Relaxed structures: Fm-3m Rh(111) on R-3m GaGeTe(0001)

7 cells of Rh(111) on 3 of GaGeTe(0001), with [12-3] along [10-10]; the film is strained by −1.1% and −1.1% in the plane and +0.8% along its normal. The learned potential PET-MAD placed the film on the substrate, for up to three pairs of terminations. DFT then relaxed up to 6 Å on each side of the interface, with the rest of the substrate held and the rest of the film rigid, and the same atoms of each slab alone.

The interface (Ga12Ge12Rh42Te12), relaxed in r2SCAN+rVV10:
78
Lattice="0 7.0215 0 -6.0808 -3.5107 0 0 0 48" pbc="T T F"
Te -4.046 0.002 7.354
Te -6.073 3.513 7.354
Te -2.019 3.513 7.354
Ga -6.074 1.173 8.611
Ga -2.021 1.173 8.611
Ga -4.047 4.684 8.611
Ge -6.08 1.17 11.034
Ge -2.026 1.17 11.034
Ge -4.053 4.681 11.034
Ge -2.027 -1.17 11.847
Ge -4.054 2.341 11.847
Ge 0 2.341 11.847
Ga -2.027 -1.17 14.271
Ga -4.054 2.341 14.271
Ga 0 2.341 14.271
Te -4.054 0 15.531
Te 0 0 15.531
Te -2.027 3.511 15.531
Te -2.027 -1.17 19.097
Te -4.054 2.341 19.097
Te 0 2.341 19.097
Ga -4.054 0 20.357
Ga 0 0 20.357
Ga -2.027 3.511 20.357
Ge -4.054 0 22.781
Ge 0 0 22.781
Ge -2.027 3.511 22.781
Ge -4.053 -2.33 23.582
Ge -2.016 1.167 23.58
Ge -0.003 4.676 23.582
Ga -3.988 -2.215 26.036
Ga -1.902 1.166 26.032
Ga -0.022 4.689 26.039
Te -3.994 2.386 27.162
Te -6.021 -1.123 27.479
Te -1.963 -1.121 27.488
Rh -4.817 -2.103 29.749
Rh -3.089 -0.081 29.747
Rh -3.952 2.421 29.704
Rh -2.217 4.421 29.743
Rh -0.47 6.437 29.737
Rh -5.68 0.427 29.753
Rh -1.357 1.923 29.75
Rh -1.924 -1.084 31.926
Rh -4.531 -0.583 31.932
Rh -0.189 0.919 31.932
Rh -2.796 1.425 31.907
Rh -5.402 1.924 31.916
Rh -1.058 3.432 31.93
Rh -3.665 3.929 31.911
Rh -3.372 -1.578 34.116
Rh -5.976 -1.083 34.125
Rh -1.629 0.421 34.115
Rh -4.238 0.925 34.109
Rh -2.505 2.93 34.108
Rh -5.105 3.43 34.109
Rh -0.769 4.933 34.117
Rh -4.824 -2.085 36.326
Rh -3.087 -0.079 36.326
Rh -5.693 0.423 36.326
Rh -1.349 1.927 36.326
Rh -3.955 2.429 36.326
Rh -2.218 4.435 36.326
Rh -0.48 6.441 36.326
Rh -1.933 -1.088 38.501
Rh -4.539 -0.587 38.501
Rh -0.195 0.918 38.501
Rh -2.801 1.419 38.501
Rh -5.407 1.921 38.501
Rh -1.064 3.425 38.501
Rh -3.67 3.927 38.501
Rh -3.379 -1.587 40.657
Rh -5.985 -1.086 40.657
Rh -1.642 0.419 40.657
Rh -4.248 0.92 40.657
Rh -2.511 2.926 40.657
Rh -5.117 3.428 40.657
Rh -0.773 4.933 40.657

The strained slab of Fm-3m Rh(111) alone (Rh42), relaxed in r2SCAN+rVV10:
42
Lattice="0 7.0215 0 -6.0808 -3.5107 0 0 0 24" pbc="T T F"
Rh -4.782 -2.06 6.561
Rh -3.045 -0.054 6.562
Rh -5.651 0.448 6.561
Rh -1.307 1.953 6.562
Rh -3.913 2.453 6.562
Rh -2.176 4.46 6.562
Rh -0.438 6.466 6.561
Rh -1.89 -1.058 8.718
Rh -4.496 -0.555 8.718
Rh -0.152 0.949 8.718
Rh -2.759 1.451 8.719
Rh -5.365 1.952 8.718
Rh -1.021 3.456 8.719
Rh -3.627 3.958 8.717
Rh -3.339 -1.557 10.895
Rh -5.945 -1.055 10.895
Rh -1.601 0.449 10.895
Rh -4.207 0.951 10.895
Rh -2.47 2.957 10.896
Rh -5.076 3.459 10.895
Rh -0.733 4.964 10.895
Rh -4.786 -2.057 13.107
Rh -3.049 -0.051 13.107
Rh -5.655 0.451 13.107
Rh -1.312 1.955 13.107
Rh -3.918 2.457 13.107
Rh -2.18 4.463 13.107
Rh -0.443 6.469 13.107
Rh -1.895 -1.06 15.282
Rh -4.501 -0.559 15.282
Rh -0.158 0.946 15.282
Rh -2.764 1.447 15.282
Rh -5.37 1.949 15.282
Rh -1.026 3.453 15.282
Rh -3.632 3.955 15.282
Rh -3.342 -1.56 17.439
Rh -5.948 -1.058 17.439
Rh -1.604 0.447 17.439
Rh -4.21 0.948 17.439
Rh -2.473 2.954 17.439
Rh -5.079 3.456 17.439
Rh -0.736 4.961 17.439
